Relaxed structures from a DFT study of these cases:
- WCl5 adsorbed on Cu2O(100) with 5.6 bridging OH per nm² (a model of copper's native oxide)
- the reaction WCl5 → WCl4* + Cl* (with one of the surface's O pulled off it and onto the W, so that the unit has no bond to the surface) on Cu2O(100) with 5.6 bridging OH per nm² (a model of copper's native oxide)
- the reaction O-H* + WCl5 → O-WCl4* + HCl on Cu2O(100) with 5.6 bridging OH per nm² (a model of copper's native oxide)

They can include metastable forms and reference structures, such as a clean host or a free molecule. Learned potentials proposed many of the starting structures, and made any amorphous part.

A slab (Cu64H16O40), relaxed in r2SCAN+rVV10 with the first 56 atoms held:
120
Lattice="11.9648 0 0 0 11.9648 0 0 0 30" pbc="T T F"
H 2.984 0.804 6.008
H 8.967 0.816 6.012
H 5.975 3.802 6.002
H 11.955 3.81 6.005
H 2.991 6.791 6.003
H 8.97 6.787 6
H 5.982 9.79 6.003
H 11.963 9.783 6.015
O 5.976 2.989 6.521
O 11.957 2.994 6.521
O 2.989 5.976 6.522
O 8.971 5.975 6.521
O 5.98 8.975 6.521
O 11.962 8.967 6.53
O 2.984 11.954 6.526
O 8.966 11.963 6.525
Cu 1.565 0.014 7.71
Cu 4.402 0.014 7.711
Cu 7.549 0.019 7.712
Cu 10.384 0.017 7.71
Cu 1.411 3.013 7.706
Cu 4.558 3.011 7.706
Cu 7.394 3.013 7.707
Cu 10.54 3.014 7.707
Cu 1.57 6.001 7.707
Cu 4.406 5.999 7.709
Cu 7.552 5.999 7.706
Cu 10.388 6.001 7.708
Cu 1.416 8.988 7.714
Cu 4.563 8.997 7.707
Cu 7.397 8.995 7.708
Cu 10.542 8.988 7.713
O 5.975 0.001 8.656
O 2.984 2.989 8.651
O 8.967 2.991 8.653
O 5.98 5.982 8.652
O 11.962 5.983 8.652
O 2.992 8.972 8.655
O 8.968 8.971 8.656
O 11.957 11.963 8.655
Cu 2.983 1.487 9.713
Cu 5.978 1.505 9.71
Cu 8.969 1.488 9.714
Cu 11.959 1.503 9.708
Cu 2.985 4.491 9.708
Cu 5.98 4.481 9.716
Cu 8.97 4.493 9.71
Cu 11.96 4.482 9.714
Cu 2.989 7.469 9.715
Cu 5.978 7.486 9.708
Cu 8.969 7.469 9.718
Cu 11.961 7.485 9.71
Cu 2.986 10.476 9.71
Cu 5.977 10.463 9.717
Cu 8.969 10.476 9.71
Cu 11.958 10.46 9.715
O 0.002 2.99 10.789
O 5.982 2.991 10.791
O 2.98 5.977 10.79
O 8.951 5.978 10.794
O 0.003 8.97 10.793
O 5.991 8.97 10.789
O 2.987 11.962 10.79
O 8.974 11.962 10.788
Cu 1.497 2.977 11.859
Cu 4.496 2.985 11.87
Cu 7.475 2.986 11.865
Cu 10.479 2.984 11.868
Cu 1.481 5.978 11.857
Cu 4.466 5.973 11.873
Cu 7.461 5.972 11.873
Cu 10.443 5.975 11.868
Cu 1.499 8.97 11.862
Cu 4.504 8.965 11.868
Cu 7.481 8.961 11.867
Cu 10.481 8.964 11.871
Cu 1.5 11.957 11.868
Cu 4.484 11.957 11.858
Cu 7.486 11.958 11.864
Cu 10.467 11.957 11.859
O 2.994 2.973 12.928
O 8.978 2.98 12.926
O 5.961 5.969 12.938
O 11.946 5.977 12.928
O 3.002 8.967 12.925
O 8.982 8.956 12.931
O 5.985 11.956 12.919
O 11.963 11.954 12.928
Cu 3.023 1.403 13.877
Cu 9.007 1.408 13.873
Cu 0.005 1.568 13.865
Cu 6.001 1.557 13.874
Cu 0.026 4.404 13.876
Cu 5.985 4.396 13.883
Cu 2.972 4.547 13.872
Cu 8.966 4.552 13.874
Cu 2.969 7.394 13.87
Cu 8.965 7.386 13.878
Cu 0.048 7.545 13.883
Cu 5.987 7.545 13.879
Cu 0.032 10.38 13.871
Cu 6.001 10.389 13.872
Cu 3.02 10.538 13.875
Cu 9.002 10.531 13.874
O 2.991 5.971 15.048
O 0.006 2.982 15.06
O 5.955 2.971 15.057
O 8.923 5.968 15.062
O 0.041 8.966 15.068
O 5.955 8.972 15.052
O 2.991 11.952 15.065
O 8.987 11.952 15.055
H 0.83 2.952 15.562
H 6.75 2.979 15.603
H 2.183 5.968 15.575
H 9.724 5.969 15.599
H 0.866 8.994 15.569
H 6.747 8.964 15.602
H 3.801 11.95 15.591
H 9.799 11.949 15.577

A slab (Cl5Cu64H16O40W, net moment 1 μB), relaxed in r2SCAN+rVV10 with the first 56 atoms held:
126
Lattice="11.9648 0 0 0 11.9648 0 0 0 30" pbc="T T F"
H 2.984 0.804 6.008
H 8.967 0.816 6.012
H 5.975 3.802 6.002
H 11.955 3.81 6.005
H 2.991 6.791 6.003
H 8.97 6.787 6
H -0.001 9.783 6.015
H 5.982 9.79 6.003
O 5.976 2.989 6.521
O 11.957 2.994 6.521
O 2.989 5.976 6.522
O 8.971 5.975 6.521
O 5.98 8.975 6.521
O 11.962 8.967 6.53
O 2.984 11.954 6.526
O 8.966 11.963 6.525
Cu 1.565 0.014 7.71
Cu 4.402 0.014 7.711
Cu 7.549 0.019 7.712
Cu 10.384 0.017 7.71
Cu 1.411 3.013 7.706
Cu 4.558 3.011 7.706
Cu 7.394 3.013 7.707
Cu 10.54 3.014 7.707
Cu 1.57 6.001 7.706
Cu 4.406 5.999 7.708
Cu 7.552 5.999 7.706
Cu 10.388 6.001 7.708
Cu 1.416 8.988 7.714
Cu 4.563 8.997 7.706
Cu 7.397 8.995 7.708
Cu 10.542 8.988 7.713
O 5.975 0.001 8.656
O 2.984 2.988 8.651
O 8.967 2.99 8.653
O 5.98 5.982 8.652
O 11.962 5.983 8.652
O 2.992 8.972 8.655
O 8.968 8.971 8.656
O 11.957 11.963 8.655
Cu 2.983 1.487 9.714
Cu 5.978 1.505 9.71
Cu 8.969 1.488 9.714
Cu 11.958 1.503 9.708
Cu 2.985 4.491 9.708
Cu 5.98 4.481 9.716
Cu 8.97 4.493 9.71
Cu 11.96 4.482 9.714
Cu 2.989 7.469 9.715
Cu 5.978 7.486 9.708
Cu 8.969 7.469 9.718
Cu 11.961 7.485 9.71
Cu 2.986 10.476 9.71
Cu 5.977 10.464 9.717
Cu 8.969 10.476 9.71
Cu 11.958 10.46 9.715
O 0.004 2.989 10.788
O 5.989 2.991 10.79
O 2.956 5.979 10.789
O 8.903 5.98 10.786
O 0.066 8.971 10.803
O 5.964 8.972 10.791
O 2.932 11.958 10.788
O 9.007 11.96 10.785
Cu 4.436 0.038 11.832
Cu 7.489 0.055 11.812
Cu 1.431 5.981 11.821
Cu 10.402 5.986 11.84
Cu 1.492 2.977 11.873
Cu 4.501 2.995 11.87
Cu 7.473 2.989 11.881
Cu 10.478 2.987 11.865
Cu 4.427 5.944 11.885
Cu 7.408 5.935 11.855
Cu 1.518 8.962 11.948
Cu 4.516 8.955 11.921
Cu 7.457 8.97 11.863
Cu 10.533 8.968 11.872
Cu 1.457 11.948 11.884
Cu 10.481 11.949 11.883
O 5.968 0.086 12.837
O 3.005 2.971 12.929
O 8.982 2.977 12.934
O 5.925 5.928 12.941
O 11.899 6.022 12.885
O 8.99 8.975 12.878
O 3.042 8.943 13.011
O 11.951 11.912 12.979
Cu 6.1 10.442 13.705
Cu 11.844 4.44 13.833
Cu 8.856 7.423 13.848
Cu 6.054 7.571 13.767
Cu 8.884 10.529 13.848
Cu 2.871 1.423 13.9
Cu 8.914 1.41 13.885
Cu 5.94 1.589 13.885
Cu 11.876 1.554 13.874
Cu 5.918 4.372 13.923
Cu 2.713 4.511 13.88
Cu 8.895 4.55 13.878
Cu 2.7 7.378 13.913
Cu 11.906 7.613 13.861
Cu 11.924 10.277 13.875
Cu 2.851 10.521 13.923
O 2.252 5.929 14.944
O 2.637 -0.001 15.043
O 11.704 3.007 15
O 8.691 6 14.999
O 5.945 9.056 15.032
O 8.738 11.935 15.03
O 5.783 2.954 15.1
Cl 11.743 8.939 15.543
H 5.046 9.074 15.475
H 0.453 3.032 15.65
H 6.499 2.969 15.746
H 9.343 6.034 15.708
H 9.441 11.906 15.69
H 2.628 5.933 15.839
H 6.561 8.965 15.816
H 3.255 11.947 15.783
Cl 5.354 6 16.524
O 3.888 8.919 16.64
W 4.486 7.778 17.763
Cl 6.756 8.569 17.831
Cl 2.623 6.431 18.131
Cl 4.309 8.506 19.922

A slab (Cu64H16O40), relaxed in r2SCAN+rVV10 with the first 56 atoms held:
120
Lattice="11.9648 0 0 0 11.9648 0 0 0 30" pbc="T T F"
H 2.984 0.804 6.008
H 8.967 0.816 6.012
H 5.975 3.802 6.002
H 11.955 3.81 6.005
H 2.991 6.791 6.003
H 8.97 6.787 6
H -0.001 9.783 6.015
H 5.982 9.79 6.003
O 5.976 2.989 6.521
O 11.957 2.994 6.521
O 2.989 5.976 6.522
O 8.971 5.975 6.521
O 5.98 8.975 6.521
O 11.962 8.967 6.53
O 2.984 11.954 6.526
O 8.966 11.963 6.525
Cu 1.565 0.014 7.71
Cu 4.402 0.014 7.711
Cu 7.549 0.019 7.712
Cu 10.384 0.017 7.71
Cu 1.411 3.013 7.706
Cu 4.558 3.011 7.706
Cu 7.394 3.013 7.707
Cu 10.54 3.014 7.707
Cu 1.57 6.001 7.706
Cu 4.406 5.999 7.708
Cu 7.552 5.999 7.706
Cu 10.388 6.001 7.708
Cu 1.416 8.988 7.714
Cu 4.563 8.997 7.706
Cu 7.397 8.995 7.708
Cu 10.542 8.988 7.713
O 5.975 0.001 8.656
O 2.984 2.988 8.651
O 8.967 2.99 8.653
O 5.98 5.982 8.652
O 11.962 5.983 8.652
O 2.992 8.972 8.655
O 8.968 8.971 8.656
O 11.957 11.963 8.655
Cu 2.983 1.487 9.714
Cu 5.978 1.505 9.71
Cu 8.969 1.488 9.714
Cu 11.958 1.503 9.708
Cu 2.985 4.491 9.708
Cu 5.98 4.481 9.716
Cu 8.97 4.493 9.71
Cu 11.96 4.482 9.714
Cu 2.989 7.469 9.715
Cu 5.978 7.486 9.708
Cu 8.969 7.469 9.718
Cu 11.961 7.485 9.71
Cu 2.986 10.476 9.71
Cu 5.977 10.464 9.718
Cu 8.969 10.476 9.71
Cu 11.958 10.46 9.715
O 5.983 2.99 10.792
O 11.959 2.99 10.788
O 2.952 5.977 10.789
O 8.976 5.978 10.791
O 5.983 8.971 10.791
O 11.959 8.97 10.792
O 3.012 11.962 10.793
O 8.951 11.962 10.789
Cu 10.452 11.958 11.849
Cu 1.487 2.98 11.86
Cu 4.489 2.988 11.862
Cu 7.472 2.984 11.87
Cu 10.47 2.985 11.866
Cu 1.462 5.975 11.869
Cu 4.448 5.975 11.851
Cu 7.474 5.974 11.85
Cu 10.45 5.975 11.888
Cu 1.488 8.971 11.864
Cu 4.49 8.963 11.862
Cu 7.471 8.967 11.869
Cu 10.469 8.965 11.869
Cu 1.516 11.957 11.856
Cu 4.502 11.958 11.872
Cu 7.476 11.958 11.886
O 2.987 2.98 12.926
O 8.973 2.982 12.929
O 5.958 5.974 12.892
O 2.989 8.966 12.928
O 8.971 8.964 12.93
O 0.001 11.955 12.893
O 11.942 5.975 12.96
O 5.986 11.957 12.962
Cu 3.009 1.405 13.873
Cu 8.972 1.415 13.88
Cu 5.959 1.574 13.894
Cu 11.956 1.551 13.855
Cu 5.962 4.413 13.855
Cu 11.961 4.391 13.891
Cu 8.947 4.549 13.88
Cu 2.926 4.554 13.872
Cu 2.928 7.391 13.872
Cu 8.946 7.397 13.88
Cu 5.962 7.535 13.854
Cu 11.962 7.558 13.893
Cu 5.959 10.375 13.894
Cu 11.957 10.395 13.857
Cu 3.01 10.542 13.873
Cu 8.971 10.532 13.88
O 8.992 5.973 15.049
O 8.901 11.956 15.048
O 5.982 3.011 15.056
O 11.922 2.954 15.054
O 2.909 5.972 15.064
O 5.982 8.937 15.055
O 11.924 8.993 15.057
O 2.994 11.956 15.071
H 2.066 5.973 15.535
H 0.756 2.928 15.593
H 5.175 3.038 15.584
H 8.214 5.973 15.619
H 5.175 8.911 15.582
H 0.76 9.019 15.596
H 3.826 11.956 15.562
H 9.667 11.956 15.634

A slab (Cl4Cu64H15O40W, net moment 1 μB), relaxed in r2SCAN+rVV10 with the first 56 atoms held:
124
Lattice="11.9648 0 0 0 11.9648 0 0 0 30" pbc="T T F"
H 2.984 0.804 6.008
H 8.967 0.816 6.012
H 5.975 3.802 6.002
H 11.955 3.81 6.005
H 2.991 6.791 6.003
H 8.97 6.787 6
H -0.001 9.783 6.015
H 5.982 9.79 6.003
O 5.976 2.989 6.521
O 11.957 2.994 6.521
O 2.989 5.976 6.522
O 8.971 5.975 6.521
O 5.98 8.975 6.521
O 11.962 8.967 6.53
O 2.984 11.954 6.526
O 8.966 11.963 6.525
Cu 1.565 0.014 7.71
Cu 4.402 0.014 7.711
Cu 7.549 0.019 7.712
Cu 10.384 0.017 7.71
Cu 1.411 3.013 7.706
Cu 4.558 3.011 7.706
Cu 7.394 3.013 7.707
Cu 10.54 3.014 7.707
Cu 1.57 6.001 7.706
Cu 4.406 5.999 7.708
Cu 7.552 5.999 7.706
Cu 10.388 6.001 7.708
Cu 1.416 8.988 7.714
Cu 4.563 8.997 7.706
Cu 7.397 8.995 7.708
Cu 10.542 8.988 7.713
O 5.975 0.001 8.656
O 2.984 2.988 8.651
O 8.967 2.99 8.653
O 5.98 5.982 8.652
O 11.962 5.983 8.652
O 2.992 8.972 8.655
O 8.968 8.971 8.656
O 11.957 11.963 8.655
Cu 2.983 1.487 9.714
Cu 5.978 1.505 9.71
Cu 8.969 1.488 9.714
Cu 11.958 1.503 9.708
Cu 2.985 4.491 9.708
Cu 5.98 4.481 9.716
Cu 8.97 4.493 9.71
Cu 11.96 4.482 9.714
Cu 2.989 7.469 9.715
Cu 5.978 7.486 9.708
Cu 8.969 7.469 9.718
Cu 11.961 7.485 9.71
Cu 2.986 10.476 9.71
Cu 5.977 10.464 9.718
Cu 8.969 10.476 9.71
Cu 11.958 10.46 9.715
O 6.022 2.992 10.787
O 11.95 2.991 10.788
O 2.921 5.977 10.78
O 8.956 5.978 10.795
O 6.022 8.969 10.786
O 11.951 8.969 10.792
O 2.989 11.962 10.796
O 8.967 11.962 10.793
Cu 1.496 2.92 11.833
Cu 4.519 2.937 11.838
Cu 1.497 9.033 11.836
Cu 4.52 9.017 11.838
Cu 7.504 2.985 11.877
Cu 10.477 2.988 11.884
Cu 1.426 5.976 11.855
Cu 4.4 5.976 11.864
Cu 7.446 5.976 11.852
Cu 10.426 5.977 11.897
Cu 7.503 8.969 11.877
Cu 10.477 8.965 11.887
Cu 1.493 11.959 11.872
Cu 4.484 11.959 11.873
Cu 7.487 11.959 11.889
Cu 10.448 11.959 11.885
O 3.01 2.919 12.879
O 5.919 5.977 12.886
O 3.012 9.033 12.881
O 5.983 11.958 12.945
O 11.957 11.958 12.938
O 8.991 2.986 12.956
O 11.92 5.978 12.965
O 8.989 8.966 12.957
Cu 2.853 4.6 13.644
Cu 2.854 7.352 13.646
Cu 2.996 1.401 13.917
Cu 8.976 1.421 13.911
Cu 0.097 1.546 13.909
Cu 5.958 1.557 13.905
Cu 0.086 4.404 13.903
Cu 5.961 4.418 13.851
Cu 8.902 4.545 13.911
Cu 8.901 7.407 13.911
Cu 0.087 7.55 13.904
Cu 5.964 7.536 13.851
Cu 0.098 10.406 13.911
Cu 5.96 10.396 13.906
Cu 8.974 10.531 13.911
Cu 2.996 10.551 13.918
O 2.743 5.976 14.912
O 6.025 3.01 15.026
O 6.028 8.943 15.027
O 0.131 2.981 15.059
O 8.921 5.976 15.06
O 0.133 8.972 15.062
O 2.889 11.959 15.106
O 8.889 11.959 15.066
H 0.921 2.992 15.62
H 5.272 3.058 15.638
H 5.276 8.894 15.639
H 0.924 8.961 15.622
H 8.159 5.975 15.653
H 3.616 11.959 15.74
H 9.62 11.959 15.694
W 3.196 5.975 16.647
Cl 3.19 3.576 16.689
Cl 3.192 8.374 16.692
Cl 5.421 5.973 17.146
Cl 1.523 5.974 18.167

A slab (Cu64H16O40), relaxed in r2SCAN+rVV10 with the first 56 atoms held:
120
Lattice="11.9648 0 0 0 11.9648 0 0 0 30" pbc="T T F"
H 2.984 0.804 6.008
H 8.967 0.816 6.012
H 5.975 3.802 6.002
H 11.955 3.81 6.005
H 2.991 6.791 6.003
H 8.97 6.787 6
H -0.001 9.783 6.015
H 5.982 9.79 6.003
O 5.976 2.989 6.521
O 11.957 2.994 6.521
O 2.989 5.976 6.522
O 8.971 5.975 6.521
O 5.98 8.975 6.521
O 11.962 8.967 6.53
O 2.984 11.954 6.526
O 8.966 11.963 6.525
Cu 1.565 0.014 7.71
Cu 4.402 0.014 7.711
Cu 7.549 0.019 7.712
Cu 10.384 0.017 7.71
Cu 1.411 3.013 7.706
Cu 4.558 3.011 7.706
Cu 7.394 3.013 7.707
Cu 10.54 3.014 7.707
Cu 1.57 6.001 7.706
Cu 4.406 5.999 7.708
Cu 7.552 5.999 7.706
Cu 10.388 6.001 7.708
Cu 1.416 8.988 7.714
Cu 4.563 8.997 7.706
Cu 7.397 8.995 7.708
Cu 10.542 8.988 7.713
O 5.975 0.001 8.656
O 2.984 2.988 8.651
O 8.967 2.99 8.653
O 5.98 5.982 8.652
O 11.962 5.983 8.652
O 2.992 8.972 8.655
O 8.968 8.971 8.656
O 11.957 11.963 8.655
Cu 2.983 1.487 9.714
Cu 5.978 1.505 9.71
Cu 8.969 1.488 9.714
Cu 11.958 1.503 9.708
Cu 2.985 4.491 9.708
Cu 5.98 4.481 9.716
Cu 8.97 4.493 9.71
Cu 11.96 4.482 9.714
Cu 2.989 7.469 9.715
Cu 5.978 7.486 9.708
Cu 8.969 7.469 9.718
Cu 11.961 7.485 9.71
Cu 2.986 10.476 9.71
Cu 5.977 10.464 9.718
Cu 8.969 10.476 9.71
Cu 11.958 10.46 9.715
O 5.972 2.99 10.791
O 11.955 2.99 10.787
O 3.003 5.977 10.788
O 8.981 5.978 10.793
O 5.962 8.971 10.791
O 11.935 8.97 10.794
O 3.005 11.962 10.79
O 8.976 11.962 10.791
Cu 4.496 -0.001 11.868
Cu 1.483 2.986 11.857
Cu 4.482 2.986 11.866
Cu 7.461 2.988 11.866
Cu 10.462 2.986 11.86
Cu 1.515 5.978 11.865
Cu 4.496 5.971 11.863
Cu 7.497 5.981 11.875
Cu 10.481 5.98 11.857
Cu 1.461 8.968 11.869
Cu 4.463 8.968 11.857
Cu 7.441 8.966 11.879
Cu 10.438 8.967 11.868
Cu 1.515 11.956 11.864
Cu 7.494 11.956 11.876
Cu 10.477 11.956 11.852
O 2.979 2.983 12.921
O 8.962 2.986 12.927
O 0.015 5.985 12.924
O 5.996 5.979 12.931
O 2.963 8.967 12.925
O 8.937 8.964 12.942
O 0.012 11.952 12.918
O 5.996 11.961 12.937
Cu 2.98 1.412 13.869
Cu 9.02 1.415 13.874
Cu 0.02 1.56 13.864
Cu 5.984 1.57 13.879
Cu 0.018 4.41 13.868
Cu 5.981 4.407 13.876
Cu 2.982 4.553 13.869
Cu 9.028 4.553 13.88
Cu 2.998 7.399 13.879
Cu 9.013 7.388 13.883
Cu 5.931 7.548 13.879
Cu 11.945 7.554 13.876
Cu 5.928 10.39 13.883
Cu 11.943 10.384 13.873
Cu 2.996 10.535 13.88
Cu 9.013 10.541 13.879
O 0.077 2.983 15.039
O 2.942 5.974 15.048
O 9.041 0 15.062
O 5.939 2.991 15.059
O 9.038 5.968 15.07
O 0.003 8.97 15.062
O 5.937 8.967 15.061
O 2.939 11.959 15.051
H 9.875 5.976 15.55
H 9.883 11.962 15.535
H 3.727 0.023 15.606
H 6.737 2.994 15.602
H 11.261 2.981 15.604
H 3.727 5.946 15.609
H 5.12 8.965 15.574
H 11.158 8.971 15.586

A slab (Cl5Cu64H16O40W, net moment 1 μB), relaxed in r2SCAN+rVV10 with the first 56 atoms held:
126
Lattice="11.9648 0 0 0 11.9648 0 0 0 30" pbc="T T F"
H 2.984 0.804 6.008
H 8.967 0.816 6.012
H 5.975 3.802 6.002
H 11.955 3.81 6.005
H 2.991 6.791 6.003
H 8.97 6.787 6
H -0.001 9.783 6.015
H 5.982 9.79 6.003
O 5.976 2.989 6.521
O 11.957 2.994 6.521
O 2.989 5.976 6.522
O 8.971 5.975 6.521
O 5.98 8.975 6.521
O 11.962 8.967 6.53
O 2.984 11.954 6.526
O 8.966 11.963 6.525
Cu 1.565 0.014 7.71
Cu 4.402 0.014 7.711
Cu 7.549 0.019 7.712
Cu 10.384 0.017 7.71
Cu 1.411 3.013 7.706
Cu 4.558 3.011 7.706
Cu 7.394 3.013 7.707
Cu 10.54 3.014 7.707
Cu 1.57 6.001 7.706
Cu 4.406 5.999 7.708
Cu 7.552 5.999 7.706
Cu 10.388 6.001 7.708
Cu 1.416 8.988 7.714
Cu 4.563 8.997 7.706
Cu 7.397 8.995 7.708
Cu 10.542 8.988 7.713
O 5.975 0.001 8.656
O 2.984 2.988 8.651
O 8.967 2.99 8.653
O 5.98 5.982 8.652
O 11.962 5.983 8.652
O 2.992 8.972 8.655
O 8.968 8.971 8.656
O 11.957 11.963 8.655
Cu 2.983 1.487 9.714
Cu 5.978 1.505 9.71
Cu 8.969 1.488 9.714
Cu 11.958 1.503 9.708
Cu 2.985 4.491 9.708
Cu 5.98 4.481 9.716
Cu 8.97 4.493 9.71
Cu 11.96 4.482 9.714
Cu 2.989 7.469 9.715
Cu 5.978 7.486 9.708
Cu 8.969 7.469 9.718
Cu 11.961 7.485 9.71
Cu 2.986 10.476 9.71
Cu 5.977 10.464 9.718
Cu 8.969 10.476 9.71
Cu 11.958 10.46 9.715
O 6.015 2.989 10.793
O 11.934 2.987 10.787
O 3.002 5.977 10.783
O 8.976 5.98 10.788
O 6.022 8.975 10.799
O 11.919 8.972 10.796
O 2.952 11.963 10.793
O 8.967 11.956 10.784
Cu 4.462 0.025 11.845
Cu 1.508 5.985 11.85
Cu 4.502 5.997 11.844
Cu 7.442 5.983 11.795
Cu 10.51 5.964 11.799
Cu 1.473 8.987 11.841
Cu 4.498 9.015 11.835
Cu 7.481 11.948 11.85
Cu 1.456 0.004 11.871
Cu 1.471 3.002 11.852
Cu 4.508 3.003 11.85
Cu 7.5 3.044 11.887
Cu 10.461 3.037 11.892
Cu 10.43 11.93 11.883
Cu 10.494 8.849 11.957
Cu 7.447 8.863 11.957
O 5.981 0.013 12.892
O 2.989 3.015 12.885
O 0.005 6.016 12.898
O 5.997 6.093 12.912
O 2.988 9.028 12.888
O 11.918 11.94 12.94
O 8.981 3.116 12.983
O 8.969 8.725 13.05
Cu 8.938 4.853 13.676
H 8.969 7.941 13.653
Cu 8.898 1.485 13.837
Cu 6.018 1.587 13.842
Cu 5.99 4.491 13.833
Cu 3.038 4.576 13.847
Cu 5.727 7.693 13.808
Cu 2.974 1.46 13.853
Cu 11.925 1.548 13.882
Cu 0.044 4.443 13.856
Cu 3.033 7.456 13.851
Cu 0.234 7.557 13.874
Cu 0.126 10.396 13.901
Cu 5.839 10.442 13.877
Cu 8.858 10.402 13.893
Cu 2.991 10.59 13.861
O 8.933 6.468 14.572
O 8.702 11.944 14.893
O 2.917 0.045 15.035
O 0.1 2.994 14.993
O 5.943 3.034 14.97
O 3.05 6.015 15
O 0.451 8.986 15.022
O 5.674 9.072 15.15
H 3.67 0.093 15.636
H 6.699 3.076 15.573
H 11.341 3.074 15.632
H 3.833 5.978 15.565
H 4.809 9.055 15.581
H 9.312 11.931 15.64
H 11.774 8.904 15.74
Cu 7.193 8.127 16.018
Cl 11.402 6.044 16.344
W 9.081 6.103 16.339
Cl 9.25 8.711 16.419
Cl 9.001 3.746 16.473
Cl 6.542 6.027 16.455
Cl 8.965 6.378 18.637

A slab (Cl5Cu64H16O40W, net moment 1 μB), relaxed in r2SCAN+rVV10 with the first 56 atoms held:
126
Lattice="11.9648 0 0 0 11.9648 0 0 0 30" pbc="T T F"
H 2.984 0.804 6.008
H 8.967 0.816 6.012
H 5.975 3.802 6.002
H 11.955 3.81 6.005
H 2.991 6.791 6.003
H 8.97 6.787 6
H -0.001 9.783 6.015
H 5.982 9.79 6.003
O 5.976 2.989 6.521
O 11.957 2.994 6.521
O 2.989 5.976 6.522
O 8.971 5.975 6.521
O 5.98 8.975 6.521
O 11.962 8.967 6.53
O 2.984 11.954 6.526
O 8.966 11.963 6.525
Cu 1.565 0.014 7.71
Cu 4.402 0.014 7.711
Cu 7.549 0.019 7.712
Cu 10.384 0.017 7.71
Cu 1.411 3.013 7.706
Cu 4.558 3.011 7.706
Cu 7.394 3.013 7.707
Cu 10.54 3.014 7.707
Cu 1.57 6.001 7.706
Cu 4.406 5.999 7.708
Cu 7.552 5.999 7.706
Cu 10.388 6.001 7.708
Cu 1.416 8.988 7.714
Cu 4.563 8.997 7.706
Cu 7.397 8.995 7.708
Cu 10.542 8.988 7.713
O 5.975 0.001 8.656
O 2.984 2.988 8.651
O 8.967 2.99 8.653
O 5.98 5.982 8.652
O 11.962 5.983 8.652
O 2.992 8.972 8.655
O 8.968 8.971 8.656
O 11.957 11.963 8.655
Cu 2.983 1.487 9.714
Cu 5.978 1.505 9.71
Cu 8.969 1.488 9.714
Cu 11.958 1.503 9.708
Cu 2.985 4.491 9.708
Cu 5.98 4.481 9.716
Cu 8.97 4.493 9.71
Cu 11.96 4.482 9.714
Cu 2.989 7.469 9.715
Cu 5.978 7.486 9.708
Cu 8.969 7.469 9.718
Cu 11.961 7.485 9.71
Cu 2.986 10.476 9.71
Cu 5.977 10.464 9.718
Cu 8.969 10.476 9.71
Cu 11.958 10.46 9.715
O 6.018 2.989 10.794
O 11.93 2.986 10.788
O 3.013 5.978 10.781
O 8.953 5.981 10.788
O 6.041 8.973 10.801
O 11.927 8.974 10.795
O 2.953 11.963 10.792
O 8.952 11.956 10.785
Cu 4.46 0.047 11.846
Cu 1.475 3.012 11.843
Cu 1.507 5.996 11.831
Cu 7.438 5.962 11.822
Cu 10.505 5.979 11.766
Cu 1.487 9 11.835
Cu 4.525 9 11.843
Cu 1.452 0.003 11.862
Cu 7.469 0.007 11.853
Cu 4.514 3.014 11.858
Cu 10.453 3.046 11.891
Cu 7.491 3.062 11.903
Cu 4.499 5.98 11.858
Cu 10.495 8.874 11.95
Cu 10.418 11.937 11.875
Cu 7.463 8.835 11.958
O 5.974 0.052 12.9
O 2.99 3.038 12.884
O 5.988 6.028 12.933
O 11.96 6.042 12.869
O 3.006 9.039 12.877
O 11.909 11.937 12.925
O 8.978 3.148 12.99
O 8.981 8.733 13.057
H 9.026 7.935 13.647
Cu 9.068 4.886 13.685
Cu 2.941 1.48 13.846
Cu 8.881 1.507 13.832
Cu 0.06 4.459 13.82
Cu 2.966 7.465 13.835
Cu 11.95 1.549 13.859
Cu 5.991 1.608 13.881
Cu 5.924 4.46 13.903
Cu 2.979 4.597 13.857
Cu 0.213 7.582 13.854
Cu 5.724 7.588 13.875
Cu 0.123 10.398 13.893
Cu 8.768 10.392 13.929
Cu 5.787 10.478 13.869
Cu 2.98 10.603 13.851
O 9.155 6.515 14.562
O 8.681 0.001 14.894
O 2.853 0.059 15.019
O 0.15 3.004 14.954
O 5.866 3.016 15.049
O 3.028 6.042 15.004
O 0.415 8.993 15.03
O 5.652 9.056 15.089
H 11.407 3.083 15.61
H 2.265 6.037 15.598
H 9.305 11.953 15.63
H 3.574 0.115 15.656
H 6.616 3.077 15.657
Cu 7.418 8.895 15.739
H 11.701 8.919 15.716
H 4.905 9.021 15.699
W 9.168 6.051 16.314
Cl 6.766 6.158 16.334
Cl 9.05 3.693 16.371
Cl 11.537 5.969 16.362
Cl 9.351 8.63 16.561
Cl 9.121 6.205 18.63
